Relaxed crystal structures

FeB2 (Pmmn), relaxed in r2SCAN:
{"group": "Pmmn", "origin": 2, "cell": {"a": 4.355, "b": 2.799, "c": 3.737}, "sites": [["Fe", "2a", 0.25, 0.25, 0.1511], ["B", "4f", 0.0439, 0.25, 0.6426]]}

FeB2 (P63/mmc), relaxed in r2SCAN:
{"group": "P6_3/mmc", "cell": {"a": 2.8, "c": 6.704}, "sites": [["Fe", "2c", "1/3", "2/3", 0.25], ["B", "4f", "1/3", "2/3", 0.5559]]}

Fe8B15C (P1), relaxed in r2SCAN:
{"group": "P1", "cell": {"a": 4.785, "b": 4.759, "c": 7.465, "alpha": 89.94, "beta": 90.13, "gamma": 90.43}, "sites": [["Fe", "1a", 0.0194, 0.25, 0.0624], ["Fe", "1a", 0.4755, 0.7503, 0.3148], ["Fe", "1a", 0.9806, 0.7577, 0.4356], ["Fe", "1a", 0.5137, 0.244, 0.1887], ["Fe", "1a", 0.0195, 0.2495, 0.5655], ["Fe", "1a", 0.4785, 0.7472, 0.8138], ["Fe", "1a", 0.9786, 0.7491, 0.9393], ["Fe", "1a", 0.5172, 0.2493, 0.6907], ["C", "1a", 0.1418, 0.0869, 0.3005], ["B", "1a", 0.3404, 0.9293, 0.0473], ["B", "1a", 0.8344, 0.5704, 0.1973], ["B", "1a", 0.6599, 0.4323, 0.4483], ["B", "1a", 0.8399, 0.9333, 0.1976], ["B", "1a", 0.6548, 0.0677, 0.4531], ["B", "1a", 0.1531, 0.4209, 0.3039], ["B", "1a", 0.3356, 0.5683, 0.057], ["B", "1a", 0.1596, 0.067, 0.8043], ["B", "1a", 0.3395, 0.9244, 0.5642], ["B", "1a", 0.8361, 0.569, 0.6953], ["B", "1a", 0.6589, 0.4304, 0.9493], ["B", "1a", 0.8346, 0.9302, 0.6971], ["B", "1a", 0.6614, 0.0677, 0.947], ["B", "1a", 0.157, 0.4303, 0.804], ["B", "1a", 0.3349, 0.5661, 0.5548]]}

Fe8SiB15 (P1), no spin, relaxed in r2SCAN:
{"group": "P1", "cell": {"a": 4.842, "b": 4.837, "c": 7.561, "alpha": 90.71, "beta": 90.32, "gamma": 89.59}, "sites": [["Fe", "1a", 0.0194, 0.25, 0.0624], ["Fe", "1a", 0.4893, 0.7398, 0.3214], ["Fe", "1a", 0.9764, 0.729, 0.4491], ["Fe", "1a", 0.5295, 0.2524, 0.189], ["Fe", "1a", 0.0148, 0.2366, 0.5823], ["Fe", "1a", 0.4769, 0.7443, 0.8206], ["Fe", "1a", 0.977, 0.7477, 0.9435], ["Fe", "1a", 0.5179, 0.2441, 0.6951], ["Si", "1a", 0.1634, 0.0721, 0.3193], ["B", "1a", 0.3421, 0.9332, 0.0489], ["B", "1a", 0.8326, 0.5693, 0.199], ["B", "1a", 0.6624, 0.4216, 0.4598], ["B", "1a", 0.812, 0.9237, 0.1858], ["B", "1a", 0.6615, 0.0637, 0.4565], ["B", "1a", 0.173, 0.4781, 0.2749], ["B", "1a", 0.3421, 0.5696, 0.055], ["B", "1a", 0.1596, 0.0635, 0.8125], ["B", "1a", 0.3409, 0.9175, 0.5708], ["B", "1a", 0.8382, 0.564, 0.7039], ["B", "1a", 0.6602, 0.4264, 0.9494], ["B", "1a", 0.8366, 0.9221, 0.7077], ["B", "1a", 0.6628, 0.0674, 0.9499], ["B", "1a", 0.1592, 0.4252, 0.812], ["B", "1a", 0.339, 0.56, 0.5658]]}

TaFeB (P-62m), relaxed in r2SCAN:
{"group": "P-62m", "cell": {"a": 6.01, "c": 3.157}, "sites": [["Ta", "3g", 0.5906, 0, 0.5], ["Fe", "3f", 0.2431, 0, 0], ["B", "2c", "1/3", "2/3", 0], ["B", "1b", 0, 0, 0.5]]}

Fe8BeB15 (P1), relaxed in r2SCAN:
{"group": "P1", "cell": {"a": 4.801, "b": 4.805, "c": 7.449, "alpha": 90.31, "beta": 90.14, "gamma": 89.88}, "sites": [["Fe", "1a", 0.0194, 0.25, 0.059], ["Fe", "1a", 0.4855, 0.7395, 0.3116], ["Fe", "1a", 0.9759, 0.7387, 0.4403], ["Fe", "1a", 0.5249, 0.25, 0.1849], ["Fe", "1a", 0.0172, 0.2455, 0.5664], ["Fe", "1a", 0.4782, 0.7478, 0.8121], ["Fe", "1a", 0.9794, 0.749, 0.9378], ["Fe", "1a", 0.5179, 0.2456, 0.6863], ["Be", "1a", 0.1683, 0.0592, 0.3053], ["B", "1a", 0.34, 0.9308, 0.0528], ["B", "1a", 0.8414, 0.5675, 0.1955], ["B", "1a", 0.6613, 0.4252, 0.4479], ["B", "1a", 0.8265, 0.9282, 0.1928], ["B", "1a", 0.6657, 0.0637, 0.4408], ["B", "1a", 0.1657, 0.4451, 0.2963], ["B", "1a", 0.3397, 0.566, 0.0523], ["B", "1a", 0.1582, 0.0666, 0.8036], ["B", "1a", 0.3374, 0.9268, 0.5512], ["B", "1a", 0.838, 0.5658, 0.6973], ["B", "1a", 0.6607, 0.4291, 0.9444], ["B", "1a", 0.8381, 0.9268, 0.6967], ["B", "1a", 0.6616, 0.0667, 0.9453], ["B", "1a", 0.1594, 0.4283, 0.8039], ["B", "1a", 0.3371, 0.562, 0.5511]]}

ThFe2B2 (I4/mmm), relaxed in r2SCAN:
{"group": "I4/mmm", "cell": {"a": 3.511, "c": 10.56}, "sites": [["Th", "2a", 0, 0, 0], ["Fe", "4d", 0, 0.5, 0.25], ["B", "4e", 0, 0, 0.3522]]}

ThFe2B2 (I4/mmm), no spin, relaxed in r2SCAN:
{"group": "I4/mmm", "cell": {"a": 3.702, "c": 9.444}, "sites": [["Th", "2a", 0, 0, 0], ["Fe", "4d", 0, 0.5, 0.25], ["B", "4e", 0, 0, 0.3291]]}

ThFe2B2 (P6222), relaxed in r2SCAN:
{"group": "P6_222", "cell": {"a": 5.26, "c": 7.978}, "sites": [["Th", "3d", 0.5, 0, 0.5], ["Fe", "3a", 0, 0, 0], ["Fe", "3c", 0.5, 0, 0], ["B", "6j", 0.1684, 0.3368, 0.5]]}

ThFe2B2 (Cmmm), relaxed in r2SCAN:
{"group": "Cmmm", "cell": {"a": 4.98, "b": 5.38, "c": 4.931}, "sites": [["Th", "2a", 0, 0, 0], ["Fe", "4f", 0.25, 0.25, 0.5], ["B", "4l", 0, 0.5, 0.3079]]}
